Relaxed structures: P4/nmm TaMoN(001) on P2/c ScNbO4(010)

5 cells of TaMoN(001) on 2 of ScNbO4(010), with [1-20] along [101]; the film is strained by +5.0% and −1.0% in the plane and −1.0% along its normal. The learned potential PET-MAD placed the film on the substrate, for up to three pairs of terminations. DFT then relaxed up to 6 Å on each side of the interface, with the rest of the substrate held and the rest of the film rigid, and the same atoms of each slab alone.

The interface (20 Mo, 20 N, 16 Nb, 64 O, 16 Sc and 20 Ta atoms), relaxed in r2SCAN+rVV10:
156
Lattice="-4.716 5.0879 0 -4.9193 -5.0879 0 0 0 50.4" pbc="T T F"
O -6.123 -2.276 6.916
O -8.393 -0.251 6.915
O -3.575 -0.251 6.915
O -6.021 2.811 6.916
Sc -4.9 -3.807 7.569
Sc -4.798 1.281 7.569
Nb -7.26 -1.265 7.977
Nb -2.442 -1.265 7.977
O -3.557 -2.783 8.556
O -6.14 0.254 8.551
O -1.322 0.254 8.551
O -3.456 2.305 8.556
O -6.195 -2.28 9.689
O -8.314 -0.255 9.689
O -3.497 -0.255 9.689
O -6.093 2.808 9.689
Nb -7.199 1.275 10.196
Nb -2.382 1.275 10.196
Sc -4.841 -1.272 10.884
Sc -4.74 3.816 10.884
O -3.737 -3 11.325
O -5.952 0.456 11.324
O -1.135 0.456 11.324
O -3.635 2.088 11.325
O -5.998 -2.071 12.577
O -8.506 -0.473 12.577
O -3.688 -0.473 12.577
O -5.896 3.017 12.577
Sc -4.894 -3.816 12.972
Sc -4.792 1.272 12.972
Nb -7.252 -1.272 13.728
Nb -2.434 -1.272 13.728
O -3.521 -2.857 14.175
O -6.166 0.313 14.175
O -1.348 0.313 14.175
O -3.419 2.231 14.175
O -6.216 -2.231 15.367
O -8.287 -0.313 15.367
O -3.47 -0.313 15.367
O -6.115 2.857 15.367
Nb -7.201 1.272 15.814
Nb -2.383 1.272 15.814
Sc -4.843 -1.272 16.57
Sc -4.741 3.816 16.57
O -3.739 -3.017 16.964
O -5.947 0.473 16.964
O -1.13 0.473 16.964
O -3.637 2.071 16.964
O -5.998 -2.071 18.25
O -8.506 -0.473 18.25
O -3.688 -0.473 18.25
O -5.896 3.017 18.25
Sc -4.894 -3.816 18.644
Sc -4.792 1.272 18.644
Nb -7.252 -1.272 19.401
Nb -2.434 -1.272 19.401
O -3.521 -2.857 19.848
O -6.166 0.313 19.848
O -1.348 0.313 19.848
O -3.419 2.231 19.848
O -6.216 -2.231 21.039
O -8.287 -0.313 21.039
O -3.47 -0.313 21.039
O -6.115 2.857 21.039
Nb -7.201 1.272 21.486
Nb -2.383 1.272 21.486
Sc -4.843 -1.272 22.242
Sc -4.741 3.816 22.242
O -3.739 -3.017 22.637
O -5.947 0.473 22.637
O -1.13 0.473 22.637
O -3.637 2.071 22.637
O -3.621 -0.392 23.722
O -5.923 -2.052 23.884
O -8.47 -0.385 23.9
O -5.838 2.972 23.931
Sc -4.804 1.246 24.301
Sc -4.898 -3.763 24.437
Nb -2.47 -1.198 24.903
Nb -7.2 -1.168 25.005
O -3.398 2.249 25.382
O -3.395 -2.734 25.575
O -6.087 0.308 25.648
O -1.109 -0.012 25.7
O -5.97 -2.568 26.426
O -3.519 -0.259 26.38
O -8.104 -0.541 26.667
Nb -2.524 1.401 27.011
Sc -4.226 -1.995 27.41
Nb -6.857 0.54 27.778
Sc -4.896 4.177 27.815
O -6.187 2.363 27.962
O -4.103 -3.916 28.199
O -5.405 -0.627 28.238
O -3.37 2.601 28.16
O -1.915 0.157 28.286
N -7.077 0.211 29.933
N -3.291 -1.843 29.969
N -4.982 4.187 29.995
N -6.154 -2.897 30.076
N -4.17 1.137 30.123
Ta -4.267 -3.842 30.327
Ta -2.236 0.132 30.338
Ta -6.078 2.253 30.253
Ta -3.156 3.02 30.313
Ta -5.155 -0.797 30.35
Mo -7.074 0.174 32.119
Mo -5.042 4.231 32.149
Mo -6.161 -2.875 32.211
Mo -3.251 -1.873 32.164
Mo -4.166 1.18 32.228
Mo -4.248 -3.905 33.66
Mo -5.167 -0.851 33.669
Mo -2.242 0.162 33.671
Mo -6.066 2.206 33.66
Mo -3.154 3.233 33.667
Ta -6.164 -2.884 35.501
Ta -3.253 -1.867 35.501
Ta -7.066 0.169 35.501
Ta -4.155 1.186 35.501
Ta -5.058 4.239 35.501
N -4.257 -3.902 35.834
N -5.16 -0.85 35.834
N -2.249 0.168 35.834
N -6.062 2.203 35.834
N -3.151 3.22 35.834
N -6.164 -2.884 37.727
N -3.253 -1.867 37.727
N -7.066 0.169 37.727
N -4.155 1.186 37.727
N -5.058 4.239 37.727
Ta -4.258 -3.903 38.063
Ta -5.16 -0.85 38.063
Ta -2.249 0.168 38.063
Ta -6.063 2.203 38.063
Ta -3.152 3.22 38.063
Mo -6.17 -2.891 39.888
Mo -3.259 -1.873 39.888
Mo -7.072 0.162 39.888
Mo -4.161 1.179 39.888
Mo -5.064 4.232 39.888
Mo -4.261 -3.907 41.352
Mo -5.163 -0.854 41.352
Mo -2.253 0.164 41.352
Mo -6.066 2.199 41.352
Mo -3.155 3.216 41.352
Ta -6.165 -2.889 43.154
Ta -3.254 -1.872 43.154
Ta -7.067 0.163 43.154
Ta -4.156 1.181 43.154
Ta -5.059 4.234 43.154
N -4.259 -3.908 43.521
N -5.162 -0.855 43.521
N -2.251 0.162 43.521
N -6.064 2.197 43.521
N -3.153 3.215 43.521

The strained slab of P4/nmm TaMoN(001) alone (20 Mo, 20 N and 20 Ta atoms), relaxed in r2SCAN+rVV10:
60
Lattice="-4.716 5.0879 0 -4.9193 -5.0879 0 0 0 26.88" pbc="T T F"
N -6.128 -2.901 6.658
N -3.217 -1.883 6.658
N -7.03 0.152 6.658
N -4.119 1.169 6.658
N -5.022 4.222 6.658
Ta -4.22 -3.917 7.041
Ta -5.123 -0.865 7.041
Ta -2.212 0.153 7.042
Ta -6.025 2.188 7.041
Ta -3.115 3.206 7.042
Mo -6.128 -2.901 8.838
Mo -3.217 -1.883 8.838
Mo -7.03 0.152 8.838
Mo -4.119 1.169 8.838
Mo -5.022 4.222 8.838
Mo -4.221 -3.918 10.323
Mo -5.124 -0.866 10.323
Mo -2.213 0.152 10.323
Mo -6.026 2.187 10.323
Mo -3.115 3.205 10.323
Ta -6.128 -2.9 12.16
Ta -3.217 -1.883 12.16
Ta -7.03 0.153 12.16
Ta -4.12 1.17 12.16
Ta -5.022 4.223 12.16
N -4.221 -3.919 12.493
N -5.124 -0.866 12.493
N -2.213 0.152 12.493
N -6.027 2.187 12.493
N -3.116 3.205 12.493
N -6.128 -2.9 14.386
N -3.217 -1.883 14.386
N -7.031 0.153 14.386
N -4.12 1.17 14.386
N -5.022 4.223 14.386
Ta -4.222 -3.919 14.722
Ta -5.125 -0.866 14.722
Ta -2.213 0.152 14.722
Ta -6.027 2.187 14.722
Ta -3.116 3.204 14.722
Mo -6.134 -2.907 16.547
Mo -3.223 -1.889 16.547
Mo -7.037 0.146 16.547
Mo -4.126 1.163 16.547
Mo -5.028 4.216 16.547
Mo -4.225 -3.923 18.011
Mo -5.128 -0.87 18.011
Mo -2.217 0.148 18.011
Mo -6.03 2.183 18.011
Mo -3.119 3.2 18.011
Ta -6.129 -2.905 19.813
Ta -3.218 -1.888 19.813
Ta -7.031 0.147 19.813
Ta -4.12 1.165 19.813
Ta -5.023 4.218 19.813
N -4.223 -3.924 20.18
N -5.126 -0.871 20.18
N -2.215 0.146 20.18
N -6.029 2.181 20.18
N -3.118 3.199 20.18
